Relaxed structures: I4/mmm Pa(110) on P-3m1 PtS2(0001)

4 cells of Pa(110) on 3 of PtS2(0001), with [1-11] along [1-100]; the film is strained by −3.2% and −3.6% in the plane and +4.8% along its normal. The learned potential PET-MAD placed the film on the substrate, for up to three pairs of terminations. DFT then relaxed up to 6 Å on each side of the interface, with the rest of the substrate held and the rest of the film rigid, and the same atoms of each slab alone.

The interface (Pa20Pt15S30), relaxed in r2SCAN+rVV10:
65
Lattice="0 6.1594 0 -5.3342 -3.0797 0 0 0 50.4" pbc="T T F"
S -1.782 1.02 6.753
S -3.56 4.1 6.753
S -0.004 4.1 6.753
Pt -3.56 -0.008 7.99
Pt -1.782 3.072 7.99
Pt -0.004 6.152 7.99
S -3.56 2.048 9.203
S -0.004 2.048 9.203
S -1.782 5.128 9.203
S -3.556 -2.053 11.836
S -1.778 1.027 11.836
S 0 4.106 11.836
Pt -3.556 0 13.062
Pt 0 0 13.062
Pt -1.778 3.08 13.062
S -1.778 -1.027 14.287
S -3.556 2.053 14.287
S 0 2.053 14.287
S -3.556 -2.053 16.93
S -1.778 1.027 16.93
S 0 4.106 16.93
Pt -3.556 0 18.155
Pt 0 0 18.155
Pt -1.778 3.08 18.155
S -1.778 -1.027 19.38
S -3.556 2.053 19.38
S 0 2.053 19.38
S -3.556 -2.053 22.023
S -1.778 1.027 22.023
S 0 4.106 22.023
Pt -3.556 0 23.248
Pt 0 0 23.248
Pt -1.778 3.08 23.248
S -1.778 -1.027 24.474
S -3.556 2.053 24.474
S 0 2.053 24.474
S -3.556 -2.047 27.015
S -5.319 0.998 27.018
S -1.787 1.052 27.015
Pt -5.323 -3.073 28.204
Pt -3.56 0 28.247
Pt -1.777 3.075 28.244
S -1.76 -1.015 29.467
S -5.323 -1.065 29.643
S -3.582 2.082 29.624
Pa -4.356 0.529 31.89
Pa -1.722 2.098 31.912
Pa -4.413 3.599 31.971
Pa -1.719 5.157 32.18
Pa -3.037 1.293 34.837
Pa -0.354 2.813 34.836
Pa -3.038 4.349 34.802
Pa -0.349 5.906 34.798
Pa -4.371 0.53 37.62
Pa -1.704 2.07 37.62
Pa -4.371 3.609 37.62
Pa -1.704 5.149 37.62
Pa -3.061 -1.765 40.481
Pa -0.394 -0.225 40.481
Pa -3.061 1.315 40.481
Pa -0.394 2.854 40.481
Pa -4.421 -2.491 43.359
Pa -1.754 -0.951 43.359
Pa -4.421 0.589 43.359
Pa -1.754 2.129 43.359

The strained slab of I4/mmm Pa(110) alone (Pa20), relaxed in r2SCAN+rVV10:
20
Lattice="0 6.1594 0 -5.3342 -3.0797 0 0 0 25.6" pbc="T T F"
Pa -3.626 0.036 7.405
Pa -0.958 1.575 7.41
Pa -3.619 3.111 7.406
Pa -0.958 4.655 7.406
Pa -4.949 -0.754 10.182
Pa -2.288 0.793 10.181
Pa -4.95 2.329 10.177
Pa -2.28 3.869 10.18
Pa -3.605 0.009 12.993
Pa -0.938 1.549 12.993
Pa -3.605 3.088 12.993
Pa -0.938 4.628 12.993
Pa -4.963 -0.746 15.854
Pa -2.296 0.794 15.854
Pa -4.963 2.333 15.854
Pa -2.296 3.873 15.854
Pa -3.655 0.068 18.732
Pa -0.988 1.608 18.732
Pa -3.655 3.147 18.732
Pa -0.988 4.687 18.732
